Relaxed structures from a DFT study of Pb on Mg's site in MgO (Fm-3m)

They can include metastable forms and reference structures, such as a clean host or a free molecule. Learned potentials proposed many of the starting structures, and made any amorphous part.

A periodic cell (Mg79O80Pb), relaxed in DD-r2SCAN (33.3% exact exchange):
160
Lattice="4.1658 8.3316 -8.3316 8.3316 8.3316 4.1658 8.3316 -8.3316 4.1658" pbc="T T T"
Mg 8.322 10.414 -6.252
Mg 4.165 6.258 -6.24
O 6.248 6.252 -6.248
Mg 6.248 8.332 -6.248
Mg 12.494 0.01 -4.152
O 8.334 2.06 -4.194
Mg 10.415 2.082 -4.174
O 12.496 2.085 -4.159
Mg 4.159 4.166 -4.175
O 6.23 4.166 -4.193
Mg 8.336 4.166 -4.241
O 10.44 4.166 -4.192
O 4.171 6.246 -4.165
Mg 6.252 6.249 -4.175
Mg 10.415 6.249 -4.174
O 12.496 6.246 -4.159
O 8.334 6.271 -4.194
O 6.253 8.327 -4.166
Mg 8.334 8.342 -4.178
O 10.414 8.332 -4.165
Mg 12.494 8.321 -4.152
O 8.332 10.417 -4.172
Mg 10.413 10.414 -4.157
O 12.493 10.392 -4.137
O 10.388 12.497 -4.139
Mg 12.492 12.497 -4.089
O 12.493 14.603 -4.137
O 8.333 4.166 -2.31
O 8.332 -0.03 -2.105
Mg 10.414 -0.01 -2.081
O 12.497 0.005 -2.077
Mg 8.332 2.037 -2.127
O 2.078 2.087 -2.083
Mg 4.156 2.082 -2.084
O 6.253 2.085 -2.08
O 10.411 2.085 -2.078
Mg 12.506 2.083 -2.078
O 14.58 2.08 -2.082
O 4.139 4.166 -2.108
Mg 6.206 4.166 -2.128
Mg 10.459 4.166 -2.125
O 12.524 4.166 -2.1
Mg 14.58 4.166 -2.082
O 16.635 4.166 -2.065
O 6.253 6.246 -2.08
O 10.411 6.246 -2.078
Mg 12.506 6.249 -2.078
Mg 16.653 6.249 -2.087
Mg 8.332 6.294 -2.127
O 14.58 6.252 -2.082
Mg 10.414 8.341 -2.081
O 12.497 8.327 -2.077
Mg 14.58 8.332 -2.082
O 8.332 8.361 -2.105
Mg 8.331 10.423 -2.091
O 10.413 10.418 -2.078
Mg 12.496 10.405 -2.074
O 14.58 10.411 -2.082
Mg 10.403 12.497 -2.076
O 12.491 12.497 -2.071
Mg 14.58 12.497 -2.082
Mg 6.24 -2.092 0
O 8.331 -2.101 0.001
Mg 10.422 -2.092 0.001
Mg 8.331 -0.079 0.001
O 2.077 -0.005 0.001
Mg 4.152 -0.011 -0.002
O 6.225 -0.03 -0.001
O 10.437 -0.03 0.002
Mg 12.51 -0.011 0.003
O 8.331 1.853 0
Mg 6.204 2.037 -0.001
Mg 10.458 2.037 0.002
Mg 2.074 2.073 0
O 4.137 2.06 -0.003
O 12.525 2.06 0.004
Mg 14.588 2.073 0.001
Mg 4.089 4.166 -0.005
O 6.02 4.166 -0.001
Pb 8.331 4.166 0.001
O 10.642 4.166 0.002
Mg 12.573 4.166 0.006
O 14.591 4.166 0.007
Mg 16.653 4.166 0.007
O 16.663 6.246 -0.006
Mg 18.744 6.249 0.009
Mg 6.204 6.294 -0.001
Mg 10.458 6.294 0.002
O 12.525 6.271 0.004
Mg 14.588 6.258 0.001
O 8.331 6.478 0
Mg 12.51 8.342 0.003
O 14.585 8.336 0
Mg 16.665 8.321 -0.012
O 18.745 8.332 0
Mg 8.331 8.41 0
O 10.437 8.361 0.002
Mg 10.422 10.423 0.001
O 12.503 10.417 0.001
Mg 14.584 10.414 -0.009
Mg 6.259 -4.166 2.077
O 8.337 -4.166 2.08
Mg 10.408 -4.166 2.072
Mg 4.165 -2.073 2.075
O 6.249 -2.087 2.079
Mg 8.331 -2.092 2.092
O 10.41 -2.087 2.083
Mg 12.488 -2.083 2.082
O 4.165 0.005 2.078
Mg 6.248 -0.01 2.082
O 8.33 -0.03 2.106
Mg 10.413 -0.01 2.084
O 12.497 0 2.083
Mg 14.581 0.01 2.083
Mg 8.33 2.037 2.128
O 6.251 2.085 2.079
O 10.409 2.085 2.081
Mg 12.505 2.082 2.085
O 14.584 2.087 2.084
Mg 6.203 4.166 2.126
Mg 10.456 4.166 2.129
O 12.523 4.166 2.109
Mg 14.586 4.166 2.095
O 16.657 4.166 2.087
O 6.251 6.246 2.079
O 10.409 6.246 2.081
Mg 12.505 6.249 2.085
O 14.584 6.245 2.084
Mg 16.663 6.24 2.075
O 18.745 6.245 2.087
Mg 8.33 6.294 2.128
Mg 10.413 8.341 2.084
O 12.497 8.332 2.083
Mg 14.581 8.322 2.083
O 8.33 8.361 2.106
O 8.329 4.166 2.312
Mg 8.341 -4.166 4.16
O 10.403 -4.166 4.16
Mg 10.405 -2.073 4.166
O 12.468 -2.06 4.163
O 10.409 0.005 4.167
Mg 12.484 0.01 4.164
O 14.557 0.029 4.165
Mg 10.41 2.083 4.176
O 12.49 2.085 4.166
Mg 14.571 2.091 4.166
O 16.663 2.1 4.166
O 10.432 4.166 4.194
Mg 12.503 4.166 4.176
O 14.583 4.166 4.172
Mg 16.663 4.166 4.166
O 18.742 4.166 4.161
Mg 10.41 6.249 4.176
O 12.49 6.246 4.166
O 12.496 -0.005 6.244
Mg 14.579 0.01 6.248
Mg 12.497 2.073 6.241
O 14.58 2.087 6.245
O 12.503 4.166 6.238
Mg 16.662 2.091 6.258

A periodic cell (Mg79O80Pb, charge +2), relaxed in r2SCAN:
160
Lattice="4.2038 8.4076 -8.4076 8.4076 8.4076 4.2038 8.4076 -8.4076 4.2038" pbc="T T T"
Mg 6.305 8.336 -6.375
O 8.408 4.202 -6.302
Mg 4.199 6.29 -6.311
O 6.306 6.298 -6.302
O 8.393 8.42 -6.29
O 8.407 2.102 -4.202
Mg 10.495 2.102 -4.214
Mg 4.2 4.193 -4.203
O 6.304 4.194 -4.203
Mg 8.408 4.193 -4.202
O 10.513 4.201 -4.198
Mg 6.304 6.24 -4.203
O 4.205 6.298 -4.204
O 8.404 6.298 -4.201
Mg 10.523 6.292 -4.202
O 12.615 6.303 -4.2
Mg 8.477 8.336 -4.202
O 6.304 8.368 -4.203
O 10.515 8.41 -4.201
O 8.446 10.509 -4.202
Mg 10.571 10.509 -4.2
O 10.515 12.609 -4.201
O 12.615 14.716 -4.2
Mg 12.54 2.102 -2.172
Mg 14.713 4.276 -2.172
Mg 6.304 0.01 -2.099
O 8.404 0.001 -2.099
Mg 10.494 -0.005 -2.107
O 12.625 0.013 -2.087
O 2.101 2.102 -2.11
Mg 4.209 2.102 -2.11
O 6.303 2.102 -2.1
Mg 8.397 2.102 -2.108
O 10.503 2.102 -2.097
O 14.713 2.102 -2.14
O 4.201 4.202 -2.103
Mg 6.304 4.193 -2.099
O 8.404 4.202 -2.099
Mg 10.494 4.208 -2.107
O 12.624 4.191 -2.087
O 16.8 4.191 -2.086
O 6.303 6.298 -2.103
Mg 8.41 6.29 -2.095
O 10.508 6.306 -2.101
Mg 12.607 6.321 -2.107
O 14.714 6.313 -2.099
O 8.392 8.42 -2.114
Mg 10.522 8.403 -2.095
O 12.612 8.409 -2.102
Mg 14.713 8.418 -2.103
O 16.815 8.409 -2.099
O 10.514 10.509 -2.104
Mg 12.619 10.509 -2.094
O 14.713 10.509 -2.102
Mg 16.807 10.509 -2.092
Mg 10.522 12.616 -2.095
O 12.612 12.61 -2.102
Mg 14.713 12.601 -2.103
Mg 6.303 8.336 -2.03
Mg 8.476 10.509 -2.03
Mg 2.103 2.102 -0.062
Mg 6.304 -2.088 0.016
O 8.401 -2.105 -0.001
Mg 10.494 -2.116 0
Mg 12.539 -0.072 0
O 2.102 0.002 -0.006
Mg 4.208 -0.005 -0.013
O 6.299 0.002 0.006
Mg 8.398 -0.004 0.001
O 10.501 0.002 -0.001
O 4.199 2.102 -0.004
Mg 6.316 2.102 -0.012
O 8.397 2.102 0.001
Mg 10.445 2.102 -0.002
O 12.571 2.102 0
Pb 14.712 2.102 0.001
Mg 4.208 4.208 -0.013
O 6.299 4.201 0.006
Mg 8.398 4.207 0.001
O 10.501 4.202 -0.001
O 14.712 4.244 0.001
Mg 12.539 4.276 0
Mg 16.885 4.276 0.002
Mg 6.304 6.292 0.016
O 8.401 6.308 -0.001
Mg 10.494 6.319 0
O 12.612 6.313 -0.001
O 16.812 6.313 0.003
Mg 18.93 6.319 0.002
Mg 14.712 6.371 0.001
Mg 8.409 8.402 0.015
O 10.503 8.41 -0.004
Mg 12.608 8.418 0
O 14.712 8.417 0.001
Mg 16.816 8.418 0.002
O 18.921 8.41 0.006
Mg 10.522 10.509 0.013
O 12.609 10.509 0
Mg 14.712 10.509 0.001
Mg 4.273 2.102 2.033
Mg 6.304 -4.2 2.112
O 8.406 -4.203 2.103
Mg 10.509 -4.2 2.094
Mg 4.208 -2.117 2.1
O 6.302 -2.099 2.108
Mg 8.406 -2.102 2.103
O 10.51 -2.099 2.098
Mg 12.604 -2.117 2.106
Mg 6.318 -0.006 2.1
O 8.406 -0.001 2.103
Mg 10.494 -0.005 2.106
O 12.624 0.013 2.088
O 6.31 2.102 2.109
Mg 8.406 2.102 2.103
O 10.503 2.102 2.097
O 14.711 2.102 2.142
Mg 6.318 4.209 2.1
O 8.406 4.204 2.103
Mg 10.494 4.209 2.106
O 12.624 4.191 2.088
O 16.799 4.191 2.089
O 6.302 6.303 2.108
Mg 8.406 6.306 2.103
O 10.51 6.303 2.098
Mg 12.604 6.321 2.106
O 14.71 6.313 2.101
Mg 16.817 6.321 2.109
O 18.916 6.306 2.103
O 8.406 8.407 2.103
Mg 10.509 8.404 2.094
O 12.609 8.409 2.101
Mg 12.539 2.102 2.173
Mg 14.711 4.276 2.174
O 8.412 -6.306 4.2
Mg 8.403 -4.199 4.191
O 10.51 -4.206 4.198
Mg 10.509 -2.088 4.19
O 12.61 -2.102 4.205
Mg 8.415 -0.004 4.205
O 10.513 0.002 4.2
Mg 12.604 -0.005 4.219
O 14.71 0.002 4.212
O 8.415 2.102 4.205
Mg 10.497 2.102 4.218
O 12.613 2.102 4.21
O 16.808 2.102 4.21
Mg 8.415 4.207 4.205
O 10.513 4.201 4.2
Mg 12.604 4.208 4.219
O 14.71 4.202 4.212
Mg 16.817 4.209 4.219
O 18.911 4.201 4.2
Mg 10.509 6.292 4.19
O 12.61 6.306 4.205
Mg 8.403 8.402 4.191
Mg 14.709 2.102 4.268
Mg 12.616 -2.087 6.303
Mg 14.712 -0.004 6.315
O 14.712 2.102 6.316
Mg 16.814 2.102 6.307

A periodic cell (Mg79O80Pb, charge +1, net moment 1 μB), relaxed in r2SCAN:
160
Lattice="4.2038 8.4076 -8.4076 8.4076 8.4076 4.2038 8.4076 -8.4076 4.2038" pbc="T T T"
Mg 4.203 6.312 -6.298
O 6.305 6.307 -6.305
Mg 6.305 8.407 -6.305
Mg 8.395 10.506 -6.305
Mg 8.411 4.204 -4.267
Mg 12.609 0.012 -4.19
O 8.409 2.091 -4.221
Mg 10.513 2.099 -4.215
O 12.609 2.104 -4.198
Mg 4.193 4.204 -4.215
O 6.299 4.204 -4.22
O 10.52 4.204 -4.219
O 4.208 6.303 -4.201
Mg 6.305 6.309 -4.215
O 8.409 6.316 -4.221
Mg 10.513 6.308 -4.215
O 12.609 6.303 -4.198
O 6.31 8.404 -4.202
Mg 8.408 8.419 -4.217
O 10.509 8.408 -4.203
Mg 12.609 8.396 -4.19
O 8.409 10.512 -4.209
Mg 10.505 10.507 -4.192
O 12.608 10.499 -4.186
O 10.497 12.611 -4.188
O 12.608 14.724 -4.186
Mg 12.607 12.611 -4.139
Mg 8.408 2.042 -2.16
Mg 6.248 4.204 -2.16
O 8.408 4.204 -2.246
Mg 10.568 4.204 -2.159
Mg 8.408 6.365 -2.16
O 8.408 -0.018 -2.112
Mg 10.512 -0.013 -2.103
O 12.61 0.004 -2.097
O 2.098 2.104 -2.101
Mg 4.191 2.099 -2.106
O 6.314 2.109 -2.094
O 10.501 2.109 -2.092
Mg 12.623 2.099 -2.102
O 14.713 2.1 -2.101
O 4.188 4.204 -2.113
O 12.627 4.204 -2.108
Mg 14.713 4.204 -2.101
O 16.798 4.204 -2.095
O 6.314 6.298 -2.094
O 10.501 6.298 -2.092
Mg 12.623 6.309 -2.102
O 14.713 6.307 -2.101
Mg 16.802 6.309 -2.101
O 8.408 8.425 -2.112
Mg 10.512 8.42 -2.103
O 12.61 8.404 -2.097
Mg 14.713 8.408 -2.101
Mg 8.407 10.518 -2.106
O 10.509 10.512 -2.099
Mg 12.61 10.503 -2.094
O 14.713 10.508 -2.101
Mg 10.5 12.611 -2.095
O 12.608 12.611 -2.093
Mg 14.713 12.611 -2.101
Mg 6.3 -2.111 0
O 8.407 -2.114 0
Mg 10.513 -2.111 0
Mg 8.407 -0.067 0
O 2.097 -0.004 0
Mg 4.19 -0.012 -0.001
O 6.295 -0.018 -0.001
O 10.519 -0.018 0.002
Mg 12.624 -0.012 0.002
Mg 6.247 2.042 -0.001
O 8.407 1.956 0
Mg 10.567 2.042 0.002
Mg 2.094 2.096 0
O 4.186 2.091 -0.002
O 12.628 2.091 0.003
Mg 14.72 2.096 0.001
Mg 4.139 4.204 -0.003
O 6.16 4.204 -0.001
Pb 8.407 4.204 0
O 10.654 4.204 0.002
Mg 12.675 4.204 0.004
O 14.721 4.204 0.004
Mg 16.803 4.204 0.011
O 12.628 6.316 0.003
Mg 14.72 6.312 0.001
O 16.817 6.303 -0.005
Mg 18.912 6.308 0.012
Mg 6.247 6.365 -0.001
Mg 10.567 6.365 0.002
O 8.407 6.452 0
O 10.519 8.425 0.002
Mg 12.624 8.42 0.002
O 14.717 8.411 0.001
Mg 16.816 8.396 -0.013
O 18.916 8.408 0
Mg 8.407 8.474 0
Mg 10.513 10.518 0
O 12.616 10.512 0.003
Mg 14.713 10.506 -0.012
Mg 6.314 -4.204 2.095
O 8.41 -4.204 2.101
Mg 10.502 -4.204 2.094
Mg 4.204 -2.096 2.095
O 6.305 -2.104 2.1
Mg 8.407 -2.111 2.107
O 10.506 -2.104 2.103
Mg 12.599 -2.099 2.098
O 4.204 0.004 2.098
Mg 6.302 -0.013 2.104
O 8.406 -0.018 2.113
Mg 10.51 -0.013 2.106
O 12.611 0 2.102
Mg 14.711 0.013 2.099
O 6.313 2.109 2.093
O 10.5 2.109 2.095
Mg 12.622 2.099 2.107
O 14.715 2.104 2.102
O 12.626 4.204 2.114
Mg 14.72 4.204 2.111
O 16.812 4.204 2.104
O 6.313 6.298 2.093
O 10.5 6.298 2.095
Mg 12.622 6.308 2.107
O 14.715 6.303 2.102
Mg 16.815 6.297 2.098
O 18.917 6.303 2.105
O 8.406 8.425 2.113
Mg 10.51 8.42 2.106
O 12.611 8.407 2.102
Mg 14.711 8.395 2.099
Mg 8.406 2.042 2.161
Mg 6.246 4.204 2.16
O 8.406 4.204 2.247
Mg 10.566 4.204 2.161
Mg 8.406 6.365 2.161
Mg 8.418 -4.204 4.194
O 10.501 -4.204 4.201
Mg 10.501 -2.096 4.204
O 12.594 -2.092 4.202
O 10.504 0.004 4.203
Mg 12.597 0.012 4.203
O 14.702 0.018 4.203
Mg 10.509 2.099 4.216
O 12.606 2.104 4.202
Mg 14.708 2.111 4.204
O 16.815 2.114 4.204
O 10.515 4.204 4.221
Mg 12.621 4.204 4.216
O 14.714 4.204 4.207
Mg 16.815 4.204 4.204
O 18.915 4.204 4.202
Mg 10.509 6.309 4.216
O 12.606 6.303 4.202
O 12.612 -0.004 6.302
Mg 14.709 0.013 6.308
Mg 12.611 2.096 6.299
O 14.713 2.104 6.303
Mg 16.815 2.111 6.311
O 12.614 4.204 6.298

A periodic cell (Mg79O80Pb), relaxed in r2SCAN:
160
Lattice="4.2038 8.4076 -8.4076 8.4076 8.4076 4.2038 8.4076 -8.4076 4.2038" pbc="T T T"
Mg 4.203 6.316 -6.297
O 6.305 6.309 -6.305
Mg 6.305 8.408 -6.305
Mg 8.398 10.509 -6.309
Mg 8.412 4.204 -4.28
Mg 12.608 0.01 -4.191
O 8.41 2.08 -4.232
Mg 10.51 2.101 -4.212
O 12.61 2.104 -4.197
Mg 4.197 4.204 -4.213
O 6.288 4.204 -4.231
O 10.535 4.204 -4.229
O 4.209 6.303 -4.203
Mg 6.309 6.306 -4.213
O 8.41 6.328 -4.232
Mg 10.51 6.306 -4.212
O 12.61 6.303 -4.197
O 6.31 8.403 -4.204
Mg 8.41 8.418 -4.216
O 10.509 8.408 -4.203
Mg 12.608 8.397 -4.191
O 8.407 10.512 -4.21
Mg 10.508 10.509 -4.195
O 12.607 10.487 -4.175
O 10.483 12.611 -4.177
O 12.607 14.736 -4.175
Mg 12.606 12.611 -4.127
O 8.409 4.204 -2.332
O 8.408 -0.029 -2.124
Mg 10.509 -0.01 -2.1
O 12.611 0.005 -2.097
O 2.097 2.106 -2.102
Mg 4.195 2.101 -2.103
O 6.31 2.104 -2.099
Mg 8.408 2.057 -2.145
O 10.506 2.104 -2.097
Mg 12.62 2.102 -2.097
O 14.713 2.099 -2.101
O 4.177 4.204 -2.127
Mg 6.264 4.204 -2.146
Mg 10.553 4.204 -2.143
O 12.638 4.204 -2.119
Mg 14.713 4.204 -2.101
O 16.787 4.204 -2.084
O 6.31 6.303 -2.099
O 10.506 6.303 -2.097
Mg 12.62 6.306 -2.097
O 14.713 6.309 -2.101
Mg 16.805 6.306 -2.106
Mg 8.408 6.35 -2.145
O 8.408 8.437 -2.124
Mg 10.509 8.417 -2.1
O 12.611 8.403 -2.097
Mg 14.713 8.408 -2.101
Mg 8.407 10.518 -2.11
O 10.508 10.513 -2.098
Mg 12.61 10.499 -2.093
O 14.713 10.506 -2.101
Mg 10.497 12.611 -2.095
O 12.604 12.611 -2.09
Mg 14.713 12.611 -2.101
Mg 6.296 -2.11 0
O 8.407 -2.119 0
Mg 10.518 -2.11 0.001
Mg 8.407 -0.08 0.001
O 2.096 -0.005 0.001
Mg 4.191 -0.01 -0.002
O 6.283 -0.029 -0.001
O 10.531 -0.029 0.002
Mg 12.623 -0.01 0.003
O 8.407 1.87 0
Mg 2.093 2.092 0
O 4.175 2.08 -0.003
Mg 6.262 2.057 -0.001
Mg 10.552 2.057 0.002
O 12.639 2.08 0.004
Mg 14.721 2.092 0.001
Mg 4.126 4.204 -0.005
O 6.075 4.204 -0.001
Pb 8.407 4.204 0.001
O 10.739 4.204 0.002
Mg 12.687 4.204 0.006
O 14.724 4.204 0.007
Mg 16.805 4.204 0.007
O 12.639 6.328 0.004
Mg 14.721 6.316 0.001
O 16.815 6.303 -0.006
Mg 18.915 6.306 0.009
Mg 6.262 6.35 -0.001
Mg 10.552 6.35 0.002
O 8.407 6.537 0
O 10.531 8.437 0.002
Mg 12.623 8.418 0.003
O 14.718 8.412 0
Mg 16.817 8.397 -0.012
O 18.916 8.408 0.001
Mg 8.407 8.487 0
Mg 10.518 10.518 0.001
O 12.617 10.512 0.001
Mg 14.717 10.509 -0.009
Mg 6.316 -4.204 2.096
O 8.413 -4.204 2.099
Mg 10.503 -4.204 2.091
Mg 4.204 -2.092 2.094
O 6.306 -2.106 2.099
Mg 8.407 -2.11 2.111
O 10.505 -2.106 2.102
Mg 12.602 -2.102 2.101
O 4.203 0.005 2.098
Mg 6.305 -0.01 2.101
O 8.406 -0.029 2.125
Mg 10.508 -0.01 2.103
O 12.611 0 2.102
Mg 14.714 0.01 2.102
O 6.308 2.104 2.098
Mg 8.406 2.057 2.146
O 10.504 2.104 2.1
Mg 12.619 2.101 2.104
O 14.717 2.106 2.103
Mg 6.261 4.204 2.144
Mg 10.55 4.204 2.147
O 12.637 4.204 2.128
Mg 14.719 4.204 2.114
O 16.809 4.204 2.106
O 6.308 6.303 2.098
O 10.504 6.303 2.1
Mg 12.619 6.306 2.104
O 14.717 6.302 2.103
Mg 16.815 6.297 2.094
O 18.916 6.302 2.106
Mg 8.406 6.35 2.146
O 8.406 8.437 2.125
Mg 10.508 8.417 2.103
O 12.611 8.408 2.102
Mg 14.714 8.398 2.102
O 8.405 4.204 2.333
Mg 8.417 -4.204 4.198
O 10.498 -4.204 4.198
Mg 10.501 -2.092 4.204
O 12.583 -2.08 4.201
O 10.504 0.005 4.205
Mg 12.598 0.01 4.202
O 14.69 0.029 4.203
Mg 10.505 2.102 4.214
O 12.604 2.104 4.204
Mg 14.704 2.11 4.204
O 16.815 2.119 4.204
O 10.526 4.204 4.232
Mg 12.617 4.204 4.214
O 14.716 4.204 4.21
Mg 16.815 4.204 4.204
O 18.913 4.204 4.198
Mg 10.505 6.306 4.214
O 12.604 6.303 4.204
O 12.611 -0.005 6.301
Mg 14.712 0.01 6.305
Mg 12.611 2.092 6.298
O 14.713 2.106 6.302
Mg 16.814 2.11 6.315
O 12.617 4.204 6.295
